Relaxed crystal structures

Lu3Si4 (Cmcm), relaxed in r2SCAN+rVV10:
{"group": "Cmcm", "cell": {"a": 3.844, "b": 10.201, "c": 13.346}, "sites": [["Lu", "4c", 0, 0.0255, 0.25], ["Lu", "8f", 0, 0.3189, 0.0989], ["Si", "4a", 0, 0, 0], ["Si", "4c", 0, 0.7499, 0.25], ["Si", "8f", 0, 0.3936, 0.6057]]}

Lu2OsIr3 (P63/mmc), relaxed in r2SCAN+rVV10:
{"group": "P6_3/mmc", "cell": {"a": 5.273, "c": 8.514}, "sites": [["Lu", "4f", "1/3", "2/3", 0.065], ["Os", "2a", 0, 0, 0], ["Ir", "6h", 0.8303, 0.6606, 0.25]]}

LuRhGe2 (Immm), relaxed in r2SCAN+rVV10:
{"group": "Immm", "cell": {"a": 4.181, "b": 8.765, "c": 15.73}, "sites": [["Lu", "4g", 0, 0.2343, 0], ["Lu", "4i", 0, 0, 0.2046], ["Rh", "8l", 0, 0.2491, 0.3544], ["Ge", "4i", 0, 0, 0.4219], ["Ge", "4j", 0.5, 0, 0.0772], ["Ge", "8l", 0, 0.348, 0.1998]]}

Lu2Ir (Pnma), relaxed in r2SCAN+rVV10:
{"group": "Pnma", "cell": {"a": 7.066, "b": 4.365, "c": 8.638}, "sites": [["Lu", "4c", 0.0106, 0.25, 0.1638], ["Lu", "4c", 0.1441, 0.25, 0.5762], ["Ir", "4c", 0.2444, 0.25, 0.9003]]}

Lu2Pt (Pnma), relaxed in r2SCAN+rVV10:
{"group": "Pnma", "cell": {"a": 6.903, "b": 4.642, "c": 8.513}, "sites": [["Lu", "4c", 0.0125, 0.25, 0.1703], ["Lu", "4c", 0.1457, 0.25, 0.5776], ["Pt", "4c", 0.2414, 0.25, 0.9029]]}

Lu2SI2 (R-3m), relaxed in r2SCAN:
{"group": "R-3m", "cell": {"a": 3.989, "c": 31.615}, "sites": [["Lu", "6c", 0, 0, 0.3754], ["S", "3a", 0, 0, 0], ["I", "6c", 0, 0, 0.2277]]}

LuPt2B (P6222), relaxed in r2SCAN+rVV10:
{"group": "P6_222", "cell": {"a": 5.233, "c": 7.893}, "sites": [["Lu", "3c", 0.5, 0, 0], ["Pt", "6i", 0.1516, 0.3032, 0], ["B", "3d", 0.5, 0, 0.5]]}

Lu2SI2 (P-3m1), relaxed in r2SCAN+rVV10:
{"group": "P-3m1", "cell": {"a": 3.962, "c": 10.193}, "sites": [["Lu", "2d", "1/3", "2/3", 0.1306], ["S", "1a", 0, 0, 0], ["I", "2d", "1/3", "2/3", 0.6725]]}
